Relaxed structures: amorphous Al44Hf24Si21Y11 oxynitride with 44% N

A learned potential made each cell by melting and quenching, and DFT then relaxed it at 0 K.

A cell of the glass, with its volume free (Al18Hf10N26O32Si9Y4), relaxed in r2SCAN+rVV10:
99
Lattice="10.6455 0 0 0 10.6455 0 0 0 10.6455" pbc="T T T"
Al 0.945 3.835 0.057
N 9.622 7.147 0.18
Hf 7.578 7.026 0.308
Al 8.437 2.201 0.429
Y 9.595 9.399 0.41
O 10.12 2.961 0.614
O 1.047 5.476 0.686
O 2.581 7.656 0.697
O 6.936 1.306 0.906
O 4.258 1.981 1.427
N 2.532 10.289 1.542
O 5.905 7.108 1.638
N 5.35 9.986 1.595
O 1.467 3.128 1.72
Si 4.039 0.422 1.972
Hf 10.206 6.06 1.972
O 8.626 2.319 2.297
Si 10.422 2.773 2.283
O 6.614 4.493 2.313
Al 2.507 6.961 2.336
Hf 3.206 3.526 2.402
N 8.253 6.734 2.556
N 8.951 9.909 2.573
Hf 7.014 0.267 2.702
O 3.35 5.448 2.666
Si 6.68 6.065 2.774
Al 5.293 8.343 2.918
O 0.225 1.433 3.037
N 0.789 7.114 3.046
N 10.168 4.271 3.094
Al 7.34 3.157 3.179
Si 2.632 9.604 3.242
N 3.502 8.15 3.335
Al 8.356 8.371 3.515
Al 10.352 10.545 3.627
N 3.709 0.275 3.654
N 6.331 1.796 3.94
N 5.896 6.482 4.134
N 6.681 9.089 4.125
N 1.21 9.567 4.14
N 2.979 3.291 4.365
Si 9.598 4.372 4.654
O 8.109 3.67 4.75
Y 4.072 5.567 4.908
O 9.471 8.506 4.919
Hf 0.596 7.395 5.023
Hf 3.785 1.57 5.157
O 9.57 5.87 5.29
O 10.195 0.407 5.438
O 1.762 5.736 5.441
Al 6.145 7.615 5.508
Al 6.722 2.437 5.647
O 10.628 3.419 5.621
Al 1.802 3.963 5.697
Al 1.252 10.39 5.766
O 5.561 3.912 5.864
Al 9.786 1.917 6.292
Y 8.234 9.811 6.308
N 2.194 1.139 6.368
O 8.057 1.536 6.367
N 4.661 7.051 6.447
O 7.552 7.629 6.585
O 1.534 8.849 6.714
N 5.19 1.71 6.887
Al 8.789 6.374 6.906
O 4.541 9.785 6.998
Si 4.709 3.381 7.179
N 3.003 3.735 7.183
Hf 3.527 8.078 7.538
O 8.287 4.755 7.569
N 10.288 7.036 7.68
Al 0.177 8.721 7.938
Si 4.806 0.389 7.968
N 10.313 2.191 8.034
N 9.64 10.048 8.018
Hf 2.06 1.989 8.268
Al 9.271 3.654 8.663
N 5.181 3.982 8.66
Al 6.897 4.632 8.811
N 2.637 6.51 8.806
Si 10.102 0.744 8.905
Al 3.465 4.771 9.033
O 6.038 0.154 9.076
N 3.571 0.793 9.104
O 0.004 4.556 9.249
O 6.919 6.251 9.357
O 1.018 0.603 9.532
Hf 0.53 6.502 9.493
N 4.304 8.537 9.648
O 0.945 8.702 9.564
N 7.771 3.287 9.737
O 2.415 3.45 9.781
Y 5.572 2.2 10.165
Si 3.58 7.027 10.205
Hf 2.516 9.842 10.244
O 9.187 0.777 10.255
Al 5.77 9.55 10.39
O 4.179 5.57 10.562
O 7.429 8.949 10.619

A cell of the glass, with its volume free (Al18Hf10N25O33Si8Y5), relaxed in r2SCAN+rVV10:
99
Lattice="10.5589 0 0 0 10.5589 0 0 0 10.5589" pbc="T T T"
Al 5.845 3.521 0.15
Al 4.084 1.194 0.16
Hf 9.572 8.441 0.171
Hf 1.151 0.922 0.329
O 2.643 2.364 0.352
N 6.056 5.556 0.391
Hf 8.045 0.917 0.495
N 3.091 10.265 0.56
O 10.053 2.103 0.905
Hf 9.001 3.683 0.884
N 5.173 2.241 1.324
Si 6.56 9.192 1.312
O 9.468 10.305 1.448
N 1.387 5.077 1.469
Al 2.676 6.454 1.483
O 7.697 8.032 1.579
N 5.095 8.444 1.722
Al 5.56 6.6 1.923
O 10.231 7.664 1.855
N 2.284 8.134 1.917
Si 3.547 9.274 1.917
Y 3.4 3.617 2.127
O 6.863 0.046 2.162
O 4.05 5.705 2.253
O 7.773 2.524 2.413
O 1.172 0.814 2.546
O 9.319 4.686 2.63
Al 6.21 1.639 2.738
Al 10.118 0.203 3.032
Al 0.916 8.078 3.142
Y 8.726 6.917 3.22
Al 0.602 4.858 3.291
N 3.612 10.317 3.317
N 6.496 6.21 3.48
Si 2.428 0.914 3.637
Al 8.882 3.134 3.739
O 2.959 2.41 3.763
O 0.235 6.493 4.015
O 10.414 9.326 3.973
O 9.294 1.308 4.227
O 5.418 3.532 4.167
O 0.038 3.388 4.275
O 6.073 0.894 4.381
O 2.077 5.008 4.442
Si 6.355 4.823 4.492
O 2.054 8.145 4.658
Al 4.788 10.108 4.687
N 7.84 4.069 4.949
Si 6.373 7.287 4.924
O 1.669 0.71 5.094
N 7.96 7.848 5.184
N 5.181 8.417 5.233
Al 1.504 6.615 5.354
Y 8.041 10.378 5.564
O 5.858 5.841 5.789
Hf 0.186 2.036 5.876
Hf 5.503 2.211 5.977
Al 2.683 4.381 5.982
Hf 1.218 9.432 6.024
O 4.401 0.508 6.163
O 0.331 7.586 6.517
Si 8.201 4.186 6.597
O 2.744 6.106 6.586
N 10.212 0.129 6.677
O 1.437 3.381 6.834
N 4.033 3.476 6.773
O 7.058 1.329 6.887
Hf 4.215 7.687 6.961
Hf 8.97 7.666 7.048
O 8.624 5.694 7.095
N 9.344 3.075 7.251
N 2.715 9.143 7.412
O 7.89 9.361 7.385
N 6.819 3.811 7.552
Al 5.165 4.489 7.735
Al 4.19 10.347 7.829
Al 7.805 2.27 8.277
O 5.137 6.186 8.337
N 5.2 8.863 8.272
Al 10.297 0.424 8.497
Al 0.152 3.552 8.512
Hf 2.881 2.807 8.64
Al 6.942 8.957 8.811
N 4.148 1.258 8.878
N 0.88 1.856 8.946
O 8.715 0.944 9.103
N 8.362 7.614 9.148
O 1.589 4.553 9.2
Y 7.726 5.549 9.211
N 4.477 4.048 9.518
Y 2.285 8.562 9.708
N 0.36 9.787 9.794
N 9.79 4.715 9.901
Si 4.679 5.702 9.9
O 0.658 7.011 10.069
N 7.507 2.949 10.163
Si 0.76 5.393 10.384
O 3.407 6.6 10.352
N 7.019 9.864 10.373

A cell of the glass, with its volume free (Al18Hf10N26O32Si9Y4), relaxed in r2SCAN+rVV10:
99
Lattice="10.6498 0 0 0 10.6498 0 0 0 10.6498" pbc="T T T"
Y 4.626 1.751 0.292
Si 7.738 5.95 0.341
Hf 8.036 1.156 0.401
Al 1.65 4.834 0.367
N 4.746 7.962 0.49
O 0.589 6.198 0.598
N 7.703 7.691 0.554
N 2.041 8.474 0.713
Hf 0.371 10.156 0.922
N 5.171 3.905 0.955
N 8.765 2.974 1.248
Si 0.856 7.494 1.506
O 3.071 1.072 1.819
N 6.406 1.531 1.751
Al 3.985 5.037 1.774
O 7.403 5.279 1.8
N 10.199 8.472 1.803
Hf 3.508 9.704 1.809
Al 6.829 3.423 1.86
Al 5.761 7.745 2.004
N 2.285 4.433 2.181
Al 8.42 8.407 2.243
O 10.64 0.797 2.369
N 8.131 10.26 2.47
N 5.417 9.509 2.618
Si 6.544 0.174 2.721
O 4.96 6.178 2.796
O 1.625 7.057 2.896
Y 10.392 2.95 3.021
Si 1.425 5.47 3.222
O 10.528 5.057 3.306
N 7.1 7.591 3.393
Al 6.659 5.689 3.461
Al 9.514 0.125 3.64
Al 2.74 1.16 3.56
O 6.595 3.782 3.623
N 2.631 9.969 3.748
O 4.125 2.16 4.154
O 6.311 0.441 4.366
O 9.245 1.715 4.524
N 1.513 2.18 4.535
Hf 5.921 8.919 4.671
N 2.015 5.453 4.841
N 10.154 9.661 4.888
Hf 5.929 2.363 5.044
Hf 2.935 3.617 5.138
O 6.97 5.707 5.263
O 9.075 4.042 5.432
Hf 1.419 9.58 5.371
O 9.514 6.615 5.539
Al 3.048 6.848 5.586
N 4.474 7.977 5.825
O 4.84 3.932 5.891
Si 8.438 5.451 5.887
Al 0.538 6.155 5.87
Si 9.082 2.479 6.002
N 1.497 7.699 6.233
Al 1.274 1.783 6.33
O 6.99 9.36 6.261
O 7.572 2.099 6.471
Y 9.04 8.752 6.514
O 5.22 1.591 6.863
N 1.437 0.137 7.146
N 10.37 2.452 7.127
N 2.38 3.148 7.054
O 3.397 5.994 7.141
Y 5.678 5.547 7.157
O 8.133 5.557 7.477
Si 4.384 8.323 7.552
Al 4.133 2.768 7.691
N 0.502 5.591 7.73
O 8.778 10.612 7.688
Hf 6.646 0.297 7.81
O 4.695 9.914 7.789
Al 1.977 6.824 7.877
Al 0.89 3.78 8.1
O 5.535 7.434 8.262
Hf 10.292 0.816 8.622
O 4.991 4.04 8.584
Al 9.512 6.022 8.603
O 9.397 7.794 8.657
N 2.993 8.147 8.744
Hf 2.886 10.538 8.831
O 3.583 1.738 8.994
O 6.997 9.287 9.214
O 9.105 2.26 9.521
O 6.584 1.247 9.59
O 1.212 0.318 9.88
Al 6.122 7.881 9.913
Al 8.58 8.804 9.869
N 0.638 3.636 9.997
O 6.364 5.954 10.009
Al 4.931 4.884 10.098
N 8.919 5.141 10.108
Si 9.578 3.591 10.442
Si 3.254 7.555 10.431
N 9.401 10.353 10.357
N 3.28 5.769 10.549
O 3.908 10.358 10.543

A cell of the glass, with its volume free (Al18Hf10N25O33Si8Y5), relaxed in r2SCAN+rVV10:
99
Lattice="10.6231 0 0 0 10.6231 0 0 0 10.6231" pbc="T T T"
O 2.228 7.872 0.049
O 10.087 5.707 0.17
O 6.519 1.418 0.272
O 7.43 9.353 0.54
O 4.731 3.38 0.641
O 4.754 9.463 0.595
Al 7.874 0.368 0.773
Hf 0.495 4.262 0.974
Al 3.772 7.86 0.991
Hf 7.708 3.569 1.11
Si 5.367 2.067 1.281
Si 7.588 7.95 1.306
O 6.64 5.17 1.422
Y 0.385 7.468 1.389
O 1.771 2.543 1.53
O 0.382 9.948 1.503
N 4.015 1.143 1.738
N 4.037 6.103 1.87
N 9.48 3.517 2.077
Si 4.559 10.152 2.101
O 8.906 7.814 2.243
O 6.324 7.521 2.285
O 8.283 0.641 2.46
N 6.387 2.612 2.528
Si 5.653 5.987 2.459
N 0.989 5.416 2.593
N 3.394 8.961 2.581
Al 1.748 9.764 2.634
Y 10.302 1.39 2.686
Si 2.871 2.028 2.719
N 5.719 10.255 3.33
O 0.896 8.347 3.445
N 1.902 0.821 3.48
Al 6.899 1.051 3.644
N 3.48 3.375 3.556
Hf 2.636 5.261 3.774
Al 5.339 3.456 3.882
Hf 10.064 4.534 3.916
N 5.744 5.322 4.024
Y 9.328 8.293 4.439
Y 4.702 8.772 4.588
N 10.199 2.595 4.731
O 5.967 2.148 4.906
N 8.868 5.891 4.985
Al 1.69 8.2 5.007
O 7.954 0.742 5.132
Si 1.741 0.468 5.183
N 1.104 4.869 5.209
O 2.993 6.949 5.186
N 0.089 10.399 5.238
Al 7.004 5.894 5.273
N 2.713 9.67 5.495
O 6.643 7.765 5.594
Al 9.563 1.159 5.727
Al 0.944 3.128 5.927
O 0.263 7.701 5.883
N 2.153 1.75 6.248
Hf 6.675 1.568 6.673
O 6.488 5.009 6.721
Hf 10.405 5.81 6.709
O 8.747 8.784 6.685
Si 7.157 8.664 6.902
Al 10.338 9.683 6.988
Al 3.003 6.655 7.061
O 6.353 10.091 7.07
Al 2.722 9.673 7.345
N 5.172 2.691 7.354
O 7.993 2.929 7.395
N 0.137 3.798 7.495
N 9.641 0.708 7.623
Al 3.511 1.899 7.614
Si 5.157 4.365 7.62
N 3.638 5.068 7.563
O 3.716 8.188 7.658
O 3.85 0.197 8.033
N 1.356 6.408 7.965
N 1.117 9.405 8.14
O 8.779 5.875 8.19
Al 7.6 4.456 8.287
O 6.675 7.931 8.276
Hf 1.855 4.347 8.609
Hf 9.625 2.427 8.666
N 3.091 2.825 9.123
N 5.945 4.913 9.106
Al 1.276 7.825 9.117
Y 5.071 9.4 9.085
Al 6.319 6.656 9.43
Al 9.232 6.735 9.688
O 8.31 3.636 9.796
N 10.224 8.201 9.94
O 0.565 2.906 9.978
Hf 0.132 10.223 9.981
O 4.817 7.147 10.171
O 1.886 0.349 10.265
Al 2.151 2.011 10.402
O 9.27 0.953 10.472
O 2.185 5.042 10.51
Hf 4.192 5.063 10.549
O 7.669 6.954 10.568

A cell of the glass, with its volume free (Al19Hf9N26O33Si9Y5), relaxed in r2SCAN+rVV10:
101
Lattice="10.6219 0 0 0 10.6219 0 0 0 10.6219" pbc="T T T"
Si 6.942 10.524 0.01
Al 7.558 7.797 0.281
Y 8.959 2.256 0.43
O 7.451 6.05 0.668
N 6.247 9.088 0.694
N 3.117 10.447 0.743
Al 9.876 9.756 0.849
O 0.301 0.831 0.904
N 6.72 1.351 0.897
Hf 1.55 7.282 0.899
O 9.215 8.043 0.964
Hf 3.595 4.093 1.267
N 0.133 5.873 1.692
O 2.718 5.888 1.816
N 1.96 3.02 1.928
N 5.157 5.511 1.995
Si 6.865 5.451 2.073
Si 0.831 1.752 2.182
O 1.118 8.712 2.183
O 4.455 2.722 2.342
N 3.94 8.252 2.296
N 7.369 3.856 2.389
Al 5.4 9.42 2.376
Al 2.714 9.758 2.425
N 10.088 2.726 2.472
Al 0.595 4.275 2.573
Si 4.043 6.618 2.59
O 9.219 9.956 2.566
Hf 6.334 2.237 2.786
Y 9.865 7.501 3.035
N 4.375 0.179 3.313
N 1.602 0.665 3.326
Al 3.258 1.728 3.268
N 7.528 6.505 3.297
O 7.795 1.375 3.909
N 6.496 9.232 3.936
Al 9.162 2.53 3.988
O 3.664 6.138 4.152
Hf 8.61 10.212 4.346
N 1.069 4.497 4.418
Si 7.037 7.682 4.413
O 1.283 7.135 4.495
O 5.825 3.03 4.737
Si 2.159 5.771 4.717
O 3.147 2.55 4.825
O 9.029 4.06 4.82
O 0.008 9.493 4.752
Al 4.958 9.928 4.845
Si 0.895 0.306 4.895
Y 7.007 4.791 4.967
O 8.567 8.173 5.024
N 10.08 1.304 5.155
O 3.844 8.693 5.494
N 6.258 6.912 5.723
Al 10.32 4.691 5.8
Al 2.07 3.457 5.944
Hf 0.552 8.035 6.14
N 1.879 0.036 6.236
Hf 4.754 2.19 6.201
O 2.647 5.246 6.198
N 5.253 0.232 6.42
O 10.135 6.335 6.423
Hf 4.449 7.057 6.622
Si 9.796 1.974 6.755
O 8.236 2.386 6.864
N 0.303 3.323 6.976
Al 3.152 9.436 7.041
O 7.797 5.078 7.144
Y 8.103 7.224 7.229
N 3.021 2.657 7.368
N 2.141 7.75 7.413
O 7.58 9.664 7.457
Si 5.951 9.986 7.719
Al 2.119 1.081 7.796
N 5.58 3.181 7.823
Al 7.392 3.561 7.841
O 10.167 8.811 7.812
O 10.014 0.842 7.887
N 4.921 8.619 7.959
O 4.166 5.773 8.2
Al 3.838 3.996 8.407
Al 9.048 10.108 8.437
N 2.594 10.112 8.731
Al 2.49 6.383 8.757
Al 1.114 8.64 8.81
Al 0.873 3.417 8.856
O 2.142 4.649 9.102
N 5.853 0.206 9.25
O 1.424 1.787 9.317
O 8.129 7.408 9.295
O 7.561 3.174 9.569
O 0.772 6.92 9.584
Hf 5.803 2.257 9.762
O 10.145 3.786 9.913
O 4.225 3.44 10.134
O 3.115 7.497 10.102
Hf 4.165 9.264 10.076
N 8.604 10.466 10.214
Al 1.702 0.301 10.311
O 0.609 9.408 10.303
Y 9.54 5.83 10.36

A cell of the glass, with its volume free (Al18Hf10N26O32Si9Y4), relaxed in r2SCAN+rVV10:
99
Lattice="10.5973 0 0 0 10.5973 0 0 0 10.5973" pbc="T T T"
Al 10.28 0.732 0.074
N 5.795 6.034 0.064
N 9.471 2.515 0.2
Hf 3.699 6.047 0.246
N 6.414 2.451 0.529
Hf 9.419 5.705 0.545
O 3.616 2.405 0.643
Y 1.204 3.35 0.617
Si 8.107 8.916 0.605
N 0.256 7.2 1.042
O 3.287 10.377 1.025
Si 4.985 2.801 1.535
N 7.635 4.752 1.512
Al 8.094 2.891 1.59
Si 6.159 5.55 1.736
Al 1.634 10.116 1.714
O 0.049 0.367 1.792
O 10.25 4.506 1.842
N 4.709 4.515 1.979
O 2.563 6.154 2.106
N 8.34 8.727 2.284
Si 1.246 7.151 2.381
Al 4.034 0.375 2.567
O 5.958 6.825 2.701
O 1.787 8.652 2.775
N 5.014 1.867 2.899
N 1.776 3.52 2.977
Al 3.178 4.785 3.116
O 5.182 9.788 3.134
N 8.195 1.837 3.165
Hf 9.151 10.532 3.16
N 2.383 0.657 3.294
Al 0.193 4.59 3.459
N 0.313 6.543 3.716
Hf 6.517 8.485 3.705
Si 1.653 2.076 3.868
Al 9.437 7.754 3.876
O 0.178 1.383 4.247
Hf 6.177 1.116 4.403
Al 9.274 2.321 4.616
N 10.075 9.333 4.62
N 7.537 10.14 4.644
O 8.046 7.194 4.746
N 9.854 3.961 4.803
N 2.713 5.397 4.865
Y 1.656 9.84 4.855
Al 1.182 6.38 5.348
O 1.989 2.64 5.495
O 5.777 8.186 5.603
N 4.764 0.347 5.82
O 4.337 3.461 5.932
Si 2.84 4.037 5.85
O 5.582 5.724 5.949
N 6.723 2.391 6.044
Al 8.798 9.944 6.016
O 1.835 7.847 6.127
Al 7.119 6.626 6.164
O 9.199 1.269 6.255
Al 9.472 4.545 6.419
Al 6.144 4.143 6.504
O 7.796 4.953 6.566
O 0.027 5.928 6.626
Y 4.021 7.027 6.592
Al 5.754 9.647 6.7
O 1.368 10.265 7.045
Si 7.758 1.547 7.109
Hf 4.81 1.763 7.257
O 9.581 8.98 7.31
O 2.35 4.736 7.351
Al 0.751 8.657 7.397
Y 1.004 1.786 7.544
N 7.238 10.552 7.51
N 10.258 3.64 7.891
N 7.396 7.293 7.885
O 4.832 8.663 7.904
O 3.077 2.402 8.171
N 5.446 3.785 8.25
Al 0.649 5.326 8.265
Al 3.7 4.281 8.52
Al 9.046 7.758 8.492
N 7.902 2.28 8.643
O 4.209 6.225 8.653
N 0.408 7.416 8.777
N 4.969 0.687 9.039
Si 9.233 3.223 9.217
Hf 5.943 7.618 9.187
O 8.49 4.76 9.476
Hf 6.828 0.67 9.679
N 1.147 1.455 9.767
Hf 6.619 4.12 9.832
Hf 3.177 0.964 9.972
O 0.364 4.999 9.994
O 2.87 4.49 10.06
O 8.582 7.621 10.286
Si 1.041 7.946 10.311
O 2.647 7.646 10.399
O 6.581 9.179 10.534
O 0.943 9.559 10.591
O 8.738 10.326 10.556
